Relaxed point defects in Sc3IrO6 (R-3)

Each is one defect in a periodic cell, named by the atoms that it adds and removes. Nearby atoms may have rearranged, and its site needn't be the most stable one. Unless it was free, the lattice is the bulk crystal's, which may come from another functional.

One Sc vacancy (Ir8O48Sc23, charge -1, atomic moments summing to 1.9 μB), loosely relaxed in r2SCAN:
79
Lattice="0 0 -10.3667 -8.8506 5.1099 -3.4556 8.8506 5.1099 -3.4556" pbc="T T T"
O 0.575 8.791 -15.921
Sc -1.392 8.494 -15.131
O 2.614 7.822 -14.515
O -5.21 4.225 -13.115
O 3.673 4.19 -13.128
O -1.031 8.745 -13.098
O 7.241 5.116 -12.731
O 0.578 3.683 -12.492
O -1.547 5.338 -12.488
Sc -3.636 5.621 -12.472
Sc 5.292 5.676 -12.502
O 0.932 6.328 -12.482
Sc 2.267 7.982 -12.483
Ir 4.43 2.563 -12.081
Ir 0.005 10.207 -12.042
Sc -1.369 3.416 -11.692
Sc -6.687 4.8 -11.664
Sc 2.183 4.787 -11.713
O 3.45 6.439 -11.715
O -5.391 6.456 -11.681
Sc -0.806 7.15 -11.688
O -2.894 7.451 -11.706
O 2.619 2.748 -11.075
O -3.404 4.022 -11.07
O 5.484 4.049 -11.057
O 0.785 8.53 -11.038
Ir 4.403 7.662 -10.376
Ir -0.009 0.024 -10.346
O -1.026 3.909 -9.79
O 1.799 4.982 -9.694
O -7.068 4.951 -9.641
O -0.76 6.76 -9.643
O 1.051 1.151 -9.179
Sc 2.186 2.867 -9.042
Sc -2.976 4.204 -9.013
Sc 5.788 4.273 -9.037
O -3.833 6.228 -8.999
O 4.995 6.221 -9.023
O 2.898 7.875 -8.951
Sc 0.828 8.171 -9.032
Ir 0.017 5.124 -8.644
O -2.981 2.339 -8.312
O 3.848 3.96 -8.286
O -5.028 3.995 -8.245
Sc -5.78 5.941 -8.221
Sc 3.062 5.916 -8.233
Sc -2.269 7.336 -8.222
O -0.926 9.017 -8.24
O 0.917 3.688 -7.596
O 7.037 5.237 -7.582
O -1.77 5.299 -7.597
O 1.035 6.585 -7.599
Ir 4.426 2.554 -6.898
O -5.466 6.188 -6.187
O 3.371 6.163 -6.215
O -2.63 7.467 -6.204
O -0.723 1.587 -6.067
Sc 0.746 3.015 -5.691
O 2.881 2.747 -5.561
O -3.486 3.783 -5.582
Sc -2.174 5.428 -5.584
Sc 6.652 5.458 -5.575
Sc 1.375 6.816 -5.563
O 5.374 3.777 -5.54
Ir 4.41 7.668 -5.202
Sc -2.239 2.219 -4.831
O -0.943 3.899 -4.837
Sc -5.218 4.602 -4.768
Sc 3.598 4.578 -4.772
O -7.336 4.914 -4.778
O 1.517 4.883 -4.808
O -0.581 6.543 -4.82
O 5.147 6.034 -4.178
O 1.07 1.446 -4.124
O -3.659 6.019 -4.135
Ir -0.01 5.11 -3.471
O -2.628 2.386 -2.778
Sc 1.369 1.743 -2.132
O -0.583 1.437 -1.342

One Sc vacancy (Ir8O48Sc23, charge +1), loosely relaxed in r2SCAN:
79
Lattice="0 0 -10.3667 -8.8506 5.1099 -3.4556 8.8506 5.1099 -3.4556" pbc="T T T"
O 0.575 8.792 -15.92
Sc -1.387 8.492 -15.132
O 2.628 7.83 -14.519
O -5.196 4.211 -13.114
O 3.685 4.181 -13.117
O -1.035 8.758 -13.091
O 7.24 5.119 -12.735
O 0.583 3.68 -12.511
O -1.541 5.334 -12.502
Sc -3.632 5.613 -12.48
Sc 5.296 5.666 -12.508
O 0.935 6.331 -12.512
Sc 2.267 7.984 -12.489
Ir 4.429 2.56 -12.083
Ir -0.002 10.211 -12.046
Sc -1.367 3.408 -11.691
Sc -6.69 4.799 -11.664
Sc 2.178 4.788 -11.707
O -5.384 6.448 -11.672
O 3.452 6.442 -11.692
Sc -0.811 7.146 -11.681
O -2.897 7.444 -11.694
O 2.639 2.748 -11.076
O -3.405 4.007 -11.071
O 5.474 4.022 -11.058
O 0.772 8.547 -11.051
Ir -4.427 7.66 -10.353
Ir 4.418 7.66 -10.383
Ir -0.009 0.026 -10.338
O -1.022 3.918 -9.786
O 1.799 4.972 -9.692
O -7.071 4.943 -9.636
O -0.746 6.756 -9.638
O 1.041 1.165 -9.187
O 4.992 6.22 -9.054
Sc 2.193 2.867 -9.044
Sc -2.972 4.205 -9.009
Sc 5.786 4.267 -9.033
O -3.83 6.223 -9.031
O 2.901 7.879 -8.99
Sc 0.823 8.175 -9.034
Ir 0.018 5.119 -8.642
O -2.974 2.328 -8.291
O -5.024 3.997 -8.216
O 3.844 3.968 -8.245
Sc -5.779 5.942 -8.223
Sc 3.055 5.923 -8.233
Sc -2.266 7.337 -8.225
O -0.929 9.016 -8.224
O 0.894 3.682 -7.608
O 7.036 5.243 -7.585
O -1.773 5.303 -7.599
O 1.042 6.576 -7.607
O -5.461 6.203 -6.183
O 3.376 6.186 -6.211
O -2.644 7.466 -6.201
O -0.718 1.582 -6.052
Sc 0.752 3.019 -5.696
O 2.881 2.753 -5.571
O -3.489 3.779 -5.598
O 5.366 3.778 -5.559
Sc -2.171 5.426 -5.59
Sc 6.657 5.45 -5.57
Sc 1.371 6.826 -5.568
Ir 4.412 7.667 -5.197
Sc -2.248 2.213 -4.816
O -0.944 3.888 -4.809
Sc -5.228 4.601 -4.764
Sc 3.597 4.583 -4.768
O -7.339 4.911 -4.771
O 1.515 4.885 -4.803
O -0.584 6.54 -4.802
O 5.136 6.036 -4.179
O 1.072 1.419 -4.127
O -3.672 6.028 -4.148
Ir -0.009 5.104 -3.474
O -2.642 2.377 -2.768
Sc 1.365 1.739 -2.13
O -0.583 1.442 -1.328

One Sc vacancy (Ir8O48Sc23, atomic moments summing to 2.8 μB), loosely relaxed in r2SCAN:
79
Lattice="0 0 -10.3667 -8.8506 5.1099 -3.4556 8.8506 5.1099 -3.4556" pbc="T T T"
O 0.573 8.792 -15.923
Sc -1.391 8.49 -15.136
O 2.617 7.825 -14.518
O -5.206 4.222 -13.118
O 3.675 4.188 -13.124
O -1.028 8.762 -13.089
O 7.238 5.112 -12.735
O 0.577 3.679 -12.5
O -1.545 5.332 -12.491
Sc -3.639 5.615 -12.472
Sc 5.291 5.668 -12.507
O 0.932 6.333 -12.491
Sc 2.269 7.983 -12.494
Ir 4.432 2.563 -12.081
Sc -1.373 3.409 -11.693
Sc -6.685 4.8 -11.67
Sc 2.181 4.787 -11.713
O 3.452 6.44 -11.706
O -5.39 6.456 -11.68
Sc -0.812 7.141 -11.684
O -2.892 7.447 -11.702
O 2.626 2.752 -11.076
O -3.402 4.015 -11.063
O 5.484 4.039 -11.054
O 0.772 8.556 -11.052
Ir -4.423 7.664 -10.353
Ir 4.408 7.66 -10.378
Ir -0.011 0.025 -10.345
O -1.023 3.917 -9.78
O 1.792 4.977 -9.693
O -7.064 4.951 -9.639
O -0.741 6.751 -9.639
O 1.047 1.154 -9.182
Sc 2.191 2.864 -9.046
Sc -2.984 4.207 -9.011
Sc 5.777 4.267 -9.031
O -3.825 6.225 -9.007
O 4.993 6.224 -9.044
O 2.897 7.879 -8.975
Sc 0.827 8.181 -9.036
Ir 0.015 5.111 -8.641
Ir 8.847 5.107 -8.597
O -2.981 2.336 -8.293
O 3.841 3.964 -8.274
O -5.029 3.993 -8.227
Sc -5.767 5.945 -8.223
Sc 3.061 5.918 -8.233
Sc -2.267 7.339 -8.22
O -0.924 9.017 -8.242
O 0.912 3.697 -7.594
O 7.031 5.246 -7.588
O -1.768 5.296 -7.598
O 1.031 6.575 -7.614
O -5.464 6.197 -6.185
O 3.369 6.17 -6.22
O -2.632 7.461 -6.202
O -0.722 1.58 -6.061
Sc 0.76 3.023 -5.684
O 2.882 2.749 -5.564
O -3.487 3.784 -5.594
Sc -2.171 5.427 -5.584
Sc 6.649 5.457 -5.571
Sc 1.375 6.823 -5.571
O 5.374 3.777 -5.54
Ir 4.41 7.669 -5.204
Sc -2.253 2.222 -4.818
O -0.941 3.888 -4.82
Sc -5.221 4.605 -4.764
Sc 3.602 4.584 -4.772
O -7.336 4.914 -4.774
O 1.515 4.887 -4.808
O -0.579 6.542 -4.812
O 5.144 6.038 -4.175
O 1.069 1.418 -4.127
O -3.659 6.021 -4.138
Ir -0.008 5.109 -3.47
O -2.631 2.386 -2.774
Sc 1.37 1.743 -2.124
O -0.583 1.439 -1.337
